Relaxed structures from a DFT study of Ti at the coincidence interface of Rh(111) with Ti-terminated TiN(111)

They can include metastable forms and reference structures, such as a clean host or a free molecule. Learned potentials proposed many of the starting structures, and made any amorphous part.

A periodic cell (N39Rh95Ti53), relaxed in r2SCAN with the first 42 atoms held:
187
Lattice="10.7495 0 0 -5.3747 9.3093 0 5.3747 -3.1031 22.6404" pbc="T T T"
N -0.007 6.211 18.443
N 8.236 -2.382 18.465
N 11.131 -1.672 18.489
N 14.062 -0.972 18.465
N 6.213 -0.243 18.474
N 9.096 0.505 18.489
N 11.999 1.18 18.489
N 4.157 1.887 18.52
N 7.029 2.67 18.52
N 9.928 3.368 18.465
N 2.043 4.051 18.474
N 4.915 4.766 18.52
N 7.847 5.515 18.474
Ti 10.742 0.004 19.644
Ti 12.8 -2.107 19.669
Ti 4.987 -1.451 19.657
Ti 7.885 -0.723 19.669
Ti 2.906 0.68 19.663
Ti 5.868 1.402 19.665
Ti 8.7 2.19 19.663
Ti 11.541 2.843 19.669
Ti 3.639 3.527 19.665
Ti 6.594 4.395 19.665
Ti 9.505 5.058 19.657
Ti 1.61 5.716 19.657
Ti 4.495 6.453 19.663
Rh 3.951 -0.752 21.787
Rh 6.628 -0.761 21.791
Rh 9.431 -0.79 21.755
Rh 12.085 -0.733 21.755
Rh 8.003 1.464 21.804
Rh 10.709 1.537 21.755
Rh 2.626 1.647 21.804
Rh 9.418 3.81 21.787
Rh 1.387 3.95 21.791
Rh 8.087 6.134 21.791
Rh -0.007 6.211 21.763
Rh 5.473 6.212 21.804
Rh 2.733 6.264 21.787
Rh 5.28 1.582 21.918
Rh 6.732 3.795 21.918
Rh 4.089 3.946 21.918
Rh -0.029 1.541 1.423
Rh 8.063 1.535 1.407
Rh 2.662 1.558 1.408
Rh 5.388 1.555 1.411
Rh -1.393 3.874 1.44
Rh 1.301 3.859 1.438
Rh 4.016 3.867 1.404
Rh 6.702 3.901 1.404
Rh 2.708 6.179 1.447
Rh 5.382 6.226 1.411
Rh -2.696 6.257 1.438
Rh 1.38 8.516 1.437
Rh 4.048 8.522 1.424
Rh -4.035 8.564 1.425
Rh -1.335 8.577 1.443
Rh -0.005 6.215 1.479
Rh 1.337 0.788 3.617
Rh 4.032 0.795 3.614
Rh 6.714 0.78 3.614
Rh 9.394 0.774 3.617
Rh -0.023 3.1 3.62
Rh 2.668 3.111 3.589
Rh 5.369 3.104 3.609
Rh 8.052 3.109 3.591
Rh -1.36 5.436 3.626
Rh 1.339 5.423 3.626
Rh 4.036 5.421 3.618
Rh 6.711 5.435 3.615
Rh -2.689 7.781 3.623
Rh 0.003 7.757 3.606
Rh 2.695 7.752 3.624
Rh 5.378 7.762 3.617
Rh 2.689 0.006 5.811
Rh 5.383 0.023 5.813
Rh 8.067 0.011 5.809
Rh 10.745 0.008 5.819
Rh 1.339 2.32 5.801
Rh 4.038 2.318 5.818
Rh 6.701 2.327 5.828
Rh 9.392 2.335 5.805
Rh -0.014 4.65 5.801
Rh 2.679 4.636 5.797
Rh 5.359 4.651 5.811
Rh 8.041 4.661 5.796
Rh -1.348 6.997 5.791
Rh 1.343 6.986 5.791
Rh 4.023 6.98 5.814
Rh 6.705 6.992 5.809
Rh -0.005 6.215 7.939
Rh 6.75 -0.756 7.972
Rh 9.407 -0.786 8.013
Rh 12.103 -0.757 8.014
Rh 4.069 -0.745 7.977
Rh 2.714 1.545 8.004
Ti 5.396 1.561 8.024
Rh 8.042 1.569 8.006
Rh 10.732 1.556 8.015
Rh 1.33 3.841 7.974
Rh 4.03 3.846 7.994
Rh 6.681 3.886 7.993
Rh 9.353 3.9 7.98
Rh 2.68 6.167 7.984
Rh 5.355 6.188 8.013
Rh 8.032 6.238 7.976
Rh 1.283 5.374 10.138
Rh -1.365 5.522 10.139
Rh 0.084 7.745 10.141
Rh -0.107 3.104 10.248
Rh 6.801 0.748 10.281
Rh 9.408 0.74 10.304
Rh 1.313 0.799 10.309
Rh 4.11 0.774 10.265
Rh 2.647 3.049 10.265
Rh 5.374 3.116 10.3
Rh 8.021 3.177 10.266
Rh 3.982 5.371 10.273
Rh 6.699 5.507 10.278
Rh 2.741 7.672 10.258
Rh 5.407 7.782 10.296
Rh -2.64 7.853 10.257
Ti 4.869 -1.396 12.398
Ti 7.833 -0.675 12.403
Ti 10.741 0.004 12.415
Ti 2.847 0.732 12.396
Ti 5.741 1.466 12.4
Ti 8.685 2.117 12.391
Ti 0.862 2.866 12.394
Ti 3.743 3.604 12.413
Ti 6.61 4.266 12.411
Ti 9.513 4.928 12.394
Ti 1.718 5.791 12.398
Ti 4.568 6.473 12.392
Ti 7.409 7.131 12.397
N 0.442 4.553 13.539
N -1.672 6.65 13.541
N 1.203 7.431 13.541
N 9.486 -1.171 13.572
N 12.389 -0.493 13.57
N 4.522 0.251 13.584
N 7.42 0.981 13.59
N 10.353 1.682 13.569
N 2.497 2.391 13.593
N 5.367 3.11 13.616
N 8.261 3.803 13.586
N 3.315 5.269 13.589
N 6.181 5.952 13.597
Ti -0.01 6.211 14.746
Ti 11.144 -1.671 14.793
Ti 3.289 -0.959 14.777
Ti 6.186 -0.225 14.771
Ti 9.089 0.496 14.793
Ti 11.991 1.193 14.792
Ti 4.133 1.907 14.786
Ti 7.021 2.638 14.787
Ti 9.926 3.345 14.775
Ti 2.067 4.065 14.774
Ti 4.945 4.776 14.789
Ti 7.845 5.486 14.776
Ti 2.884 6.94 14.776
N 12.802 -2.152 16.026
N 4.951 -1.43 16.014
N 7.842 -0.7 16.025
N 10.742 0.005 16.03
N 2.891 0.711 16.034
N 5.783 1.44 16.045
N 8.681 2.162 16.034
N 11.579 2.868 16.025
N 3.714 3.582 16.046
N 6.604 4.302 16.046
N 9.505 5.017 16.015
N 1.645 5.737 16.014
N 4.529 6.451 16.035
Ti 6.602 -1.898 17.273
Ti 9.491 -1.181 17.267
Ti 12.395 -0.486 17.268
Ti 4.547 0.236 17.287
Ti 7.445 0.97 17.286
Ti 10.341 1.682 17.267
Ti 2.477 2.377 17.284
Ti 5.368 3.108 17.317
Ti 8.265 3.834 17.286
Ti 0.414 4.543 17.273
Ti 3.29 5.254 17.288
Ti 6.181 5.976 17.285
Ti 9.086 6.679 17.273

A periodic cell (N39Rh95Ti53), relaxed in r2SCAN with the first 42 atoms held:
187
Lattice="10.7495 0 0 -5.3747 9.3093 0 5.3747 -3.1031 22.6404" pbc="T T T"
N -0.007 6.211 18.443
N 8.236 -2.382 18.465
N 11.131 -1.672 18.489
N 14.062 -0.972 18.465
N 6.213 -0.243 18.474
N 9.096 0.505 18.489
N 11.999 1.18 18.489
N 4.157 1.887 18.52
N 7.029 2.67 18.52
N 9.928 3.368 18.465
N 2.043 4.051 18.474
N 4.915 4.766 18.52
N 7.847 5.515 18.474
Ti 10.742 0.004 19.644
Ti 12.8 -2.107 19.669
Ti 4.987 -1.451 19.657
Ti 7.885 -0.723 19.669
Ti 2.906 0.68 19.663
Ti 5.868 1.402 19.665
Ti 8.7 2.19 19.663
Ti 11.541 2.843 19.669
Ti 3.639 3.527 19.665
Ti 6.594 4.395 19.665
Ti 9.505 5.058 19.657
Ti 1.61 5.716 19.657
Ti 4.495 6.453 19.663
Rh 3.951 -0.752 21.787
Rh 6.628 -0.761 21.791
Rh 9.431 -0.79 21.755
Rh 12.085 -0.733 21.755
Rh 8.003 1.464 21.804
Rh 10.709 1.537 21.755
Rh 2.626 1.647 21.804
Rh 9.418 3.81 21.787
Rh 1.387 3.95 21.791
Rh 8.087 6.134 21.791
Rh -0.007 6.211 21.763
Rh 5.473 6.212 21.804
Rh 2.733 6.264 21.787
Rh 5.28 1.582 21.918
Rh 6.732 3.795 21.918
Rh 4.089 3.946 21.918
Rh -0.027 1.54 1.419
Rh 8.065 1.533 1.409
Rh 2.664 1.559 1.414
Rh 5.389 1.552 1.403
Rh -1.386 3.876 1.444
Rh 1.301 3.86 1.437
Rh 4.015 3.866 1.403
Rh 6.704 3.897 1.403
Rh 2.708 6.177 1.447
Rh 5.382 6.225 1.41
Rh -2.69 6.258 1.436
Rh 1.38 8.514 1.439
Rh 4.048 8.521 1.423
Rh -4.034 8.564 1.42
Rh -1.329 8.575 1.444
Rh -0.001 6.211 1.482
Rh 1.339 0.786 3.613
Rh 4.03 0.795 3.615
Rh 6.716 0.778 3.615
Rh 9.401 0.772 3.617
Rh -0.031 3.104 3.596
Rh 2.683 3.101 3.614
Rh 5.382 3.113 3.58
Rh 8.043 3.102 3.613
Rh -1.358 5.436 3.627
Rh 1.345 5.419 3.63
Rh 4.039 5.419 3.618
Rh 6.715 5.437 3.612
Rh 2.7 7.748 3.622
Rh -2.688 7.767 3.598
Rh 0.004 7.77 3.63
Rh 5.382 7.761 3.617
Rh 2.687 0.017 5.819
Rh 5.384 0.012 5.804
Rh 8.075 0.011 5.81
Rh 10.751 0.003 5.816
Rh 1.346 2.309 5.814
Rh 4.019 2.313 5.823
Rh 6.713 2.339 5.8
Rh 9.404 2.335 5.8
Rh -0.01 4.643 5.791
Rh 2.681 4.631 5.806
Rh 5.363 4.649 5.803
Rh 8.045 4.668 5.806
Rh -1.354 7 5.791
Rh 1.349 6.978 5.798
Rh 4.034 6.977 5.813
Rh 6.71 6.996 5.802
Rh 0 6.208 7.94
Rh 6.754 -0.767 7.975
Rh 9.416 -0.792 8.012
Rh 4.067 -0.741 7.977
Rh 12.105 -0.745 8.011
Ti 2.698 1.535 8.035
Rh 5.391 1.559 7.993
Rh 8.053 1.573 8.01
Rh 10.73 1.552 8.007
Rh 1.334 3.829 7.974
Rh 4.015 3.837 7.991
Rh 6.688 3.89 7.995
Rh 9.372 3.899 7.979
Rh 2.685 6.155 7.984
Rh 5.361 6.187 8.012
Rh 8.039 6.247 7.972
Rh 1.284 5.364 10.148
Rh -1.358 5.52 10.134
Rh 0.092 7.73 10.149
Rh -0.089 3.096 10.248
Rh 2.743 7.668 10.245
Rh 9.406 0.735 10.302
Rh 1.302 0.788 10.297
Rh 4.132 0.758 10.272
Rh 6.795 0.758 10.276
Rh 2.643 3.048 10.274
Rh 5.369 3.098 10.294
Rh 8.035 3.176 10.257
Rh 3.987 5.364 10.271
Rh 6.705 5.504 10.263
Rh 5.405 7.774 10.304
Rh -2.634 7.856 10.253
Ti 4.868 -1.396 12.397
Ti 7.825 -0.67 12.393
Ti 10.737 0.002 12.415
Ti 2.845 0.743 12.388
Ti 5.752 1.462 12.408
Ti 8.679 2.117 12.387
Ti 0.857 2.865 12.406
Ti 3.753 3.605 12.409
Ti 6.603 4.263 12.399
Ti 9.512 4.926 12.39
Ti 1.716 5.796 12.396
Ti 4.565 6.477 12.392
Ti 7.407 7.132 12.395
N 0.441 4.554 13.54
N -1.673 6.65 13.537
N 1.202 7.434 13.542
N 9.485 -1.168 13.568
N 12.387 -0.494 13.568
N 4.52 0.254 13.578
N 7.421 0.981 13.595
N 10.349 1.682 13.57
N 2.496 2.396 13.596
N 5.363 3.11 13.616
N 8.26 3.805 13.582
N 3.314 5.271 13.586
N 6.179 5.952 13.591
Ti -0.012 6.211 14.744
Ti 11.144 -1.671 14.791
Ti 3.288 -0.957 14.773
Ti 6.185 -0.225 14.774
Ti 9.087 0.498 14.789
Ti 11.993 1.191 14.79
Ti 4.129 1.909 14.786
Ti 7.021 2.642 14.786
Ti 9.924 3.345 14.775
Ti 2.068 4.067 14.772
Ti 4.944 4.778 14.788
Ti 7.842 5.486 14.771
Ti 2.881 6.944 14.775
N 12.802 -2.152 16.024
N 4.95 -1.429 16.014
N 7.842 -0.7 16.025
N 10.741 0.006 16.029
N 2.891 0.711 16.034
N 5.782 1.441 16.045
N 8.68 2.163 16.034
N 11.579 2.869 16.024
N 3.714 3.583 16.046
N 6.603 4.303 16.045
N 9.504 5.018 16.014
N 1.644 5.739 16.014
N 4.528 6.452 16.034
Ti 6.601 -1.899 17.273
Ti 9.491 -1.18 17.267
Ti 12.395 -0.486 17.267
Ti 4.547 0.236 17.288
Ti 7.445 0.97 17.284
Ti 10.34 1.682 17.268
Ti 2.476 2.378 17.284
Ti 5.368 3.108 17.315
Ti 8.264 3.835 17.285
Ti 0.414 4.543 17.273
Ti 3.29 5.254 17.287
Ti 6.181 5.976 17.284
Ti 9.085 6.68 17.271

A periodic cell (N39Rh95Ti53), relaxed in r2SCAN with the first 42 atoms held:
187
Lattice="10.7495 0 0 -5.3747 9.3093 0 5.3747 -3.1031 22.6404" pbc="T T T"
N -0.007 6.211 18.443
N 8.236 -2.382 18.465
N 11.131 -1.672 18.489
N 14.062 -0.972 18.465
N 6.213 -0.243 18.474
N 9.096 0.505 18.489
N 11.999 1.18 18.489
N 4.157 1.887 18.52
N 7.029 2.67 18.52
N 9.928 3.368 18.465
N 2.043 4.051 18.474
N 4.915 4.766 18.52
N 7.847 5.515 18.474
Ti 10.742 0.004 19.644
Ti 12.8 -2.107 19.669
Ti 4.987 -1.451 19.657
Ti 7.885 -0.723 19.669
Ti 2.906 0.68 19.663
Ti 5.868 1.402 19.665
Ti 8.7 2.19 19.663
Ti 11.541 2.843 19.669
Ti 3.639 3.527 19.665
Ti 6.594 4.395 19.665
Ti 9.505 5.058 19.657
Ti 1.61 5.716 19.657
Ti 4.495 6.453 19.663
Rh 3.951 -0.752 21.787
Rh 6.628 -0.761 21.791
Rh 9.431 -0.79 21.755
Rh 12.085 -0.733 21.755
Rh 8.003 1.464 21.804
Rh 10.709 1.537 21.755
Rh 2.626 1.647 21.804
Rh 9.418 3.81 21.787
Rh 1.387 3.95 21.791
Rh 8.087 6.134 21.791
Rh -0.007 6.211 21.763
Rh 5.473 6.212 21.804
Rh 2.733 6.264 21.787
Rh 5.28 1.582 21.918
Rh 6.732 3.795 21.918
Rh 4.089 3.946 21.918
Rh -0.025 1.545 1.42
Rh 8.063 1.534 1.404
Rh 2.666 1.562 1.408
Rh 5.388 1.557 1.403
Rh -1.387 3.88 1.444
Rh 1.301 3.862 1.44
Rh 4.017 3.868 1.407
Rh 6.703 3.901 1.406
Rh 2.709 6.177 1.447
Rh 5.384 6.226 1.411
Rh -2.693 6.257 1.435
Rh 1.38 8.513 1.437
Rh 4.05 8.521 1.424
Rh -4.032 8.563 1.42
Rh -1.331 8.576 1.448
Rh -0.002 6.212 1.479
Rh 1.327 0.795 3.59
Rh 4.034 0.792 3.614
Rh 6.73 0.787 3.584
Rh 9.399 0.774 3.614
Rh -0.02 3.101 3.621
Rh 2.683 3.103 3.616
Rh 5.372 3.104 3.609
Rh 8.045 3.103 3.616
Rh -1.36 5.425 3.603
Rh 1.341 5.427 3.629
Rh 4.039 5.425 3.616
Rh 6.716 5.44 3.614
Rh -2.686 7.782 3.617
Rh 0.004 7.773 3.627
Rh 2.696 7.754 3.623
Rh 5.383 7.765 3.617
Rh 2.695 -0.001 5.817
Rh 5.37 0.001 5.825
Rh 8.067 0.014 5.8
Rh 10.752 0.008 5.807
Rh 1.338 2.312 5.802
Rh 4.031 2.318 5.811
Rh 6.718 2.332 5.803
Rh 9.401 2.334 5.813
Rh 2.68 4.638 5.805
Rh -0.015 4.657 5.791
Rh 5.368 4.656 5.81
Rh 8.051 4.673 5.797
Rh -1.349 7.008 5.801
Rh 1.349 6.987 5.795
Rh 4.031 6.988 5.812
Rh 6.71 6.998 5.807
Rh -0.002 6.228 7.938
Ti 4.067 -0.756 7.99
Rh 6.757 -0.765 7.965
Rh 9.414 -0.785 8.014
Rh 12.104 -0.757 8.006
Rh 2.717 1.534 8.011
Rh 5.392 1.559 7.992
Rh 8.051 1.573 8.009
Rh 10.737 1.555 8.012
Rh 1.327 3.845 7.974
Rh 4.029 3.85 7.997
Rh 6.699 3.899 7.999
Rh 9.367 3.915 7.979
Rh 2.686 6.168 7.978
Rh 5.366 6.199 8.009
Rh 8.042 6.253 7.971
Rh 1.291 5.379 10.14
Rh -1.352 5.538 10.144
Rh 0.103 7.743 10.149
Rh -0.094 3.112 10.245
Rh -2.619 7.854 10.246
Rh 9.412 0.744 10.296
Rh 1.332 0.794 10.299
Rh 4.115 0.781 10.276
Rh 6.786 0.764 10.268
Rh 2.64 3.061 10.271
Rh 5.379 3.112 10.3
Rh 8.036 3.19 10.26
Rh 3.993 5.375 10.254
Rh 6.709 5.511 10.274
Rh 2.753 7.673 10.252
Rh 5.415 7.781 10.306
Ti 4.852 -1.386 12.4
Ti 7.825 -0.673 12.394
Ti 10.736 0.002 12.413
Ti 2.844 0.728 12.404
Ti 5.753 1.461 12.408
Ti 8.68 2.115 12.385
Ti 0.862 2.863 12.395
Ti 3.751 3.605 12.401
Ti 6.604 4.261 12.404
Ti 9.507 4.924 12.393
Ti 1.717 5.786 12.395
Ti 4.564 6.473 12.39
Ti 7.4 7.128 12.395
N 0.44 4.551 13.536
N -1.676 6.647 13.539
N 1.197 7.429 13.533
N 9.482 -1.171 13.567
N 12.384 -0.495 13.569
N 4.52 0.255 13.587
N 7.419 0.98 13.594
N 10.35 1.681 13.567
N 2.498 2.393 13.594
N 5.366 3.108 13.618
N 8.259 3.801 13.585
N 3.314 5.268 13.584
N 6.182 5.952 13.593
Ti -0.012 6.21 14.742
Ti 11.142 -1.671 14.789
Ti 3.287 -0.962 14.776
Ti 6.184 -0.228 14.772
Ti 9.087 0.496 14.789
Ti 11.99 1.191 14.792
Ti 4.131 1.908 14.788
Ti 7.023 2.639 14.788
Ti 9.925 3.343 14.773
Ti 2.068 4.065 14.771
Ti 4.944 4.777 14.786
Ti 7.841 5.484 14.775
Ti 2.88 6.941 14.775
N 12.8 -2.153 16.025
N 4.95 -1.431 16.014
N 7.842 -0.701 16.024
N 10.74 0.005 16.029
N 2.89 0.71 16.035
N 5.782 1.439 16.046
N 8.681 2.162 16.034
N 11.579 2.868 16.024
N 3.713 3.582 16.045
N 6.603 4.301 16.046
N 9.504 5.016 16.013
N 1.643 5.737 16.013
N 4.528 6.451 16.034
Ti 6.601 -1.899 17.273
Ti 9.49 -1.182 17.267
Ti 12.395 -0.486 17.268
Ti 4.546 0.236 17.287
Ti 7.445 0.969 17.284
Ti 10.339 1.682 17.267
Ti 2.476 2.378 17.285
Ti 5.368 3.108 17.316
Ti 8.264 3.834 17.286
Ti 0.414 4.542 17.272
Ti 3.29 5.254 17.287
Ti 6.18 5.975 17.284
Ti 9.086 6.679 17.273

A periodic cell (N39Rh95Ti53), relaxed in r2SCAN with the first 42 atoms held:
187
Lattice="10.7495 0 0 -5.3747 9.3093 0 5.3747 -3.1031 22.6404" pbc="T T T"
N -0.007 6.211 18.443
N 8.236 -2.382 18.465
N 11.131 -1.672 18.489
N 14.062 -0.972 18.465
N 6.213 -0.243 18.474
N 9.096 0.505 18.489
N 11.999 1.18 18.489
N 4.157 1.887 18.52
N 7.029 2.67 18.52
N 9.928 3.368 18.465
N 2.043 4.051 18.474
N 4.915 4.766 18.52
N 7.847 5.515 18.474
Ti 10.742 0.004 19.644
Ti 12.8 -2.107 19.669
Ti 4.987 -1.451 19.657
Ti 7.885 -0.723 19.669
Ti 2.906 0.68 19.663
Ti 5.868 1.402 19.665
Ti 8.7 2.19 19.663
Ti 11.541 2.843 19.669
Ti 3.639 3.527 19.665
Ti 6.594 4.395 19.665
Ti 9.505 5.058 19.657
Ti 1.61 5.716 19.657
Ti 4.495 6.453 19.663
Rh 3.951 -0.752 21.787
Rh 6.628 -0.761 21.791
Rh 9.431 -0.79 21.755
Rh 12.085 -0.733 21.755
Rh 8.003 1.464 21.804
Rh 10.709 1.537 21.755
Rh 2.626 1.647 21.804
Rh 9.418 3.81 21.787
Rh 1.387 3.95 21.791
Rh 8.087 6.134 21.791
Rh -0.007 6.211 21.763
Rh 5.473 6.212 21.804
Rh 2.733 6.264 21.787
Rh 5.28 1.582 21.918
Rh 6.732 3.795 21.918
Rh 4.089 3.946 21.918
Rh -0.035 1.545 1.419
Rh 8.058 1.536 1.409
Rh 2.66 1.561 1.408
Rh 5.385 1.556 1.406
Rh -1.394 3.875 1.443
Rh 1.294 3.86 1.442
Rh 4.012 3.864 1.404
Rh 6.701 3.898 1.407
Rh 2.701 6.177 1.443
Rh 5.377 6.225 1.408
Rh -2.694 6.255 1.436
Rh 1.374 8.516 1.44
Rh 4.042 8.524 1.424
Rh -4.04 8.566 1.419
Rh -1.335 8.577 1.446
Rh -0.007 6.213 1.479
Rh 1.328 0.776 3.589
Rh 4.021 0.796 3.616
Rh 6.71 0.778 3.614
Rh 9.393 0.775 3.617
Rh -0.025 3.101 3.62
Rh 2.671 3.107 3.613
Rh 5.361 3.109 3.61
Rh 8.039 3.104 3.619
Rh -1.379 5.444 3.602
Rh 1.335 5.421 3.626
Rh 4.044 5.43 3.589
Rh 6.707 5.44 3.611
Rh 2.69 7.748 3.623
Rh -2.697 7.781 3.62
Rh -0.003 7.767 3.629
Rh 5.372 7.763 3.617
Rh 2.67 0.012 5.801
Rh 5.373 0.009 5.803
Rh 8.067 0.007 5.81
Rh 10.741 0.01 5.811
Rh 1.327 2.337 5.826
Rh 4.016 2.328 5.808
Rh 6.709 2.342 5.811
Rh 9.394 2.335 5.812
Rh -0.01 4.645 5.807
Rh 2.663 4.639 5.81
Rh 5.348 4.661 5.801
Rh 8.039 4.672 5.797
Rh -1.361 6.989 5.789
Rh 1.338 6.978 5.796
Rh 4.016 6.976 5.805
Rh 6.692 6.997 5.81
Rh -0.019 6.207 7.935
Rh 4.055 -0.752 7.979
Rh 6.742 -0.773 7.974
Rh 9.399 -0.793 8.015
Rh 12.086 -0.75 8.011
Rh 2.694 1.552 8.001
Rh 5.378 1.569 7.997
Rh 8.044 1.575 8.009
Rh 10.724 1.574 8.012
Ti 1.317 3.841 7.988
Rh 4 3.853 7.996
Rh 6.678 3.9 7.998
Rh 9.358 3.906 7.98
Rh 2.656 6.155 7.976
Rh 5.335 6.19 8.006
Rh 8.023 6.241 7.971
Rh 1.242 5.342 10.15
Rh -1.384 5.508 10.142
Rh 0.066 7.73 10.141
Rh -2.654 7.85 10.245
Rh 9.379 0.733 10.302
Rh 1.292 0.806 10.302
Rh 4.096 0.764 10.268
Rh 6.767 0.752 10.259
Rh 2.621 3.048 10.266
Rh -0.15 3.084 10.268
Rh 5.353 3.105 10.301
Rh 8.002 3.173 10.27
Rh 3.944 5.36 10.265
Rh 6.673 5.5 10.263
Rh 2.716 7.663 10.254
Rh 5.383 7.781 10.294
Ti 4.875 -1.392 12.394
Ti 7.833 -0.669 12.394
Ti 10.744 0.006 12.412
Ti 2.854 0.727 12.391
Ti 5.751 1.462 12.401
Ti 8.685 2.118 12.392
Ti 0.874 2.875 12.4
Ti 3.755 3.606 12.408
Ti 6.608 4.262 12.404
Ti 9.522 4.93 12.399
Ti 1.732 5.794 12.398
Ti 4.575 6.475 12.384
Ti 7.413 7.127 12.392
N 0.449 4.556 13.544
N -1.666 6.652 13.538
N 1.208 7.433 13.539
N 9.489 -1.171 13.566
N 12.391 -0.497 13.566
N 4.525 0.254 13.583
N 7.425 0.982 13.592
N 10.357 1.684 13.567
N 2.503 2.391 13.59
N 5.37 3.108 13.617
N 8.266 3.805 13.585
N 3.319 5.269 13.585
N 6.185 5.951 13.592
Ti -0.004 6.212 14.745
Ti 11.147 -1.672 14.788
Ti 3.292 -0.961 14.773
Ti 6.19 -0.225 14.771
Ti 9.092 0.497 14.792
Ti 11.995 1.191 14.79
Ti 4.135 1.909 14.786
Ti 7.026 2.64 14.787
Ti 9.932 3.344 14.775
Ti 2.072 4.065 14.773
Ti 4.947 4.778 14.786
Ti 7.848 5.485 14.773
Ti 2.888 6.942 14.774
N 12.804 -2.152 16.024
N 4.953 -1.429 16.014
N 7.845 -0.701 16.024
N 10.744 0.005 16.029
N 2.893 0.711 16.034
N 5.785 1.44 16.045
N 8.684 2.163 16.033
N 11.583 2.868 16.025
N 3.717 3.582 16.046
N 6.606 4.303 16.045
N 9.507 5.018 16.014
N 1.647 5.738 16.014
N 4.531 6.452 16.034
Ti 6.603 -1.898 17.272
Ti 9.492 -1.181 17.266
Ti 12.395 -0.486 17.267
Ti 4.548 0.235 17.286
Ti 7.446 0.97 17.284
Ti 10.341 1.682 17.268
Ti 2.477 2.378 17.285
Ti 5.369 3.108 17.316
Ti 8.266 3.834 17.286
Ti 0.415 4.543 17.273
Ti 3.291 5.253 17.287
Ti 6.182 5.976 17.284
Ti 9.087 6.68 17.273
